Relaxed crystal structures

NaCoAs (P4/nmm), relaxed in r2SCAN+rVV10:
{"group": "P4/nmm", "origin": 2, "cell": {"a": 3.919, "c": 6.7}, "sites": [["Na", "2c", 0.25, 0.25, 0.3466], ["Co", "2a", 0.75, 0.25, 0], ["As", "2c", 0.25, 0.25, 0.8087]]}

NaCoAs (P4/nmm), relaxed in LDA:
{"group": "P4/nmm", "origin": 2, "cell": {"a": 3.743, "c": 6.954}, "sites": [["Na", "2c", 0.25, 0.25, 0.351], ["Co", "2a", 0.75, 0.25, 0], ["As", "2c", 0.25, 0.25, 0.8089]]}

HfSiAs (P4/nmm), relaxed in r2SCAN+rVV10:
{"group": "P4/nmm", "origin": 2, "cell": {"a": 3.576, "c": 8.221}, "sites": [["Hf", "2c", 0.25, 0.25, 0.2638], ["Si", "2a", 0.75, 0.25, 0], ["As", "2c", 0.25, 0.25, 0.6155]]}

LiSnAs (R-3m), relaxed in r2SCAN+rVV10:
{"group": "R-3m", "cell": {"a": 4.198, "c": 25.873}, "sites": [["Li", "6c", 0, 0, 0.199], ["Sn", "6c", 0, 0, 0.3759], ["As", "6c", 0, 0, 0.0965]]}

LiSnAs (P63mc), relaxed in r2SCAN+rVV10:
{"group": "P6_3mc", "cell": {"a": 3.924, "c": 11.532}, "sites": [["Li", "2a", 0, 0, 0], ["As", "2b", "1/3", "2/3", 0.1258], ["Sn", "2b", "1/3", "2/3", 0.7526]]}

LiSnAs (P63mc), relaxed in r2SCAN+rVV10:
{"group": "P6_3mc", "cell": {"a": 3.972, "c": 11.268}, "sites": [["Li", "2b", "1/3", "2/3", 0], ["As", "2a", 0, 0, 0.1175], ["Sn", "2b", "1/3", "2/3", 0.7449]]}
